Relaxed structures: Cmcm BaPdS2(110) on R3m MoS2(0001)

1 cell of BaPdS2(110) on 4 of MoS2(0001), with [001] along [10-10]; the film is strained by +0.6% and −1.8% in the plane and +0.5% along its normal. The learned potential PET-MAD placed the film on the substrate, for up to three pairs of terminations. DFT then relaxed up to 6 Å on each side of the interface, with the rest of the substrate held and the rest of the film rigid, and the same atoms of each slab alone.

The interface (8 Ba, 16 Mo, 8 Pd and 48 S atoms), relaxed in r2SCAN+rVV10:
80
Lattice="0 5.5037 0 -6.3551 0 0 0 0 60.48" pbc="T T F"
S -4.768 0.926 7.436
S -1.591 0.926 7.436
S -3.18 3.678 7.436
S -0.002 3.678 7.436
Mo -3.18 0.008 8.99
Mo -0.003 0.008 8.99
Mo -4.769 2.76 8.99
Mo -1.591 2.76 8.99
S -4.768 0.927 10.544
S -1.591 0.927 10.544
S -3.179 3.679 10.544
S -0.002 3.679 10.544
S -3.178 0 13.579
S 0 0 13.579
S -4.766 2.752 13.579
S -1.589 2.752 13.579
Mo -3.178 1.835 15.133
Mo 0 1.835 15.133
Mo -4.766 4.586 15.133
Mo -1.589 4.586 15.133
S -3.178 0 16.688
S 0 0 16.688
S -4.766 2.752 16.688
S -1.589 2.752 16.688
S -3.178 1.835 19.781
S 0 1.835 19.781
S -4.766 4.586 19.781
S -1.589 4.586 19.781
Mo -4.766 0.917 21.336
Mo -1.589 0.917 21.336
Mo -3.178 3.669 21.336
Mo 0 3.669 21.336
S -3.178 1.835 22.891
S 0 1.835 22.891
S -4.766 4.586 22.891
S -1.589 4.586 22.891
S -4.77 0.903 25.966
S -1.595 0.908 25.963
S -3.178 3.66 25.963
S -0.008 3.659 25.962
Mo -4.771 2.743 27.508
Mo -1.593 2.738 27.52
Mo -3.176 5.493 27.521
Mo -0.011 5.493 27.518
S -4.773 0.91 29.07
S -1.593 0.911 29.078
S -6.354 3.655 29.071
S -3.186 3.653 29.068
S -1.586 4.725 31.973
Ba -4.705 4.699 32.053
S -3.471 1.957 32.976
Pd -1.714 0.593 33.835
Pd -1.707 3.331 33.825
S -6.319 4.712 34.666
S -1.781 1.966 35.793
Ba -4.909 1.96 35.85
Ba -1.266 4.717 37.573
S -4.417 4.711 37.668
S -6.209 1.979 38.798
Pd -4.441 0.584 39.595
Pd -4.44 3.335 39.592
S -2.673 4.697 40.384
S -4.467 1.964 41.519
Ba -1.261 1.957 41.613
Ba -3.966 4.717 43.323
S -0.762 4.711 43.419
S -2.553 1.979 44.548
Pd -0.786 0.584 45.345
Pd -0.785 3.335 45.342
S -5.373 4.697 46.135
S -0.812 1.964 47.27
Ba -3.961 1.957 47.363
Ba -0.35 4.709 49.044
S -3.482 4.712 49.159
S -5.31 1.961 50.263
Pd -3.578 0.578 51.126
Pd -3.573 3.339 51.123
S -1.789 4.714 51.945
Ba -0.611 1.956 52.813
S -3.733 1.962 53.02

The strained slab of Cmcm BaPdS2(110) alone (8 Ba, 8 Pd and 16 S atoms), relaxed in r2SCAN+rVV10:
32
Lattice="0 5.5037 0 -6.3551 0 0 0 0 34.56" pbc="T T F"
S -1.539 4.708 6.74
Ba -4.659 4.706 6.957
S -3.472 1.955 7.788
Pd -1.689 0.585 8.62
Pd -1.687 3.325 8.619
S -6.318 4.708 9.489
S -1.773 1.956 10.573
Ba -4.906 1.956 10.689
Ba -1.294 4.712 12.384
S -4.445 4.707 12.48
S -6.237 1.974 13.609
Pd -4.469 0.579 14.406
Pd -4.468 3.33 14.403
S -2.701 4.692 15.196
S -4.495 1.96 16.331
Ba -1.289 1.952 16.424
Ba -3.993 4.712 18.134
S -0.79 4.707 18.23
S -2.581 1.974 19.36
Pd -0.814 0.579 20.157
Pd -0.813 3.33 20.154
S -5.401 4.692 20.946
S -0.84 1.96 22.081
Ba -3.989 1.952 22.175
Ba -0.378 4.705 23.856
S -3.51 4.707 23.971
S -5.338 1.956 25.075
Pd -3.606 0.573 25.938
Pd -3.601 3.334 25.934
S -1.817 4.709 26.757
Ba -0.639 1.951 27.624
S -3.761 1.958 27.832
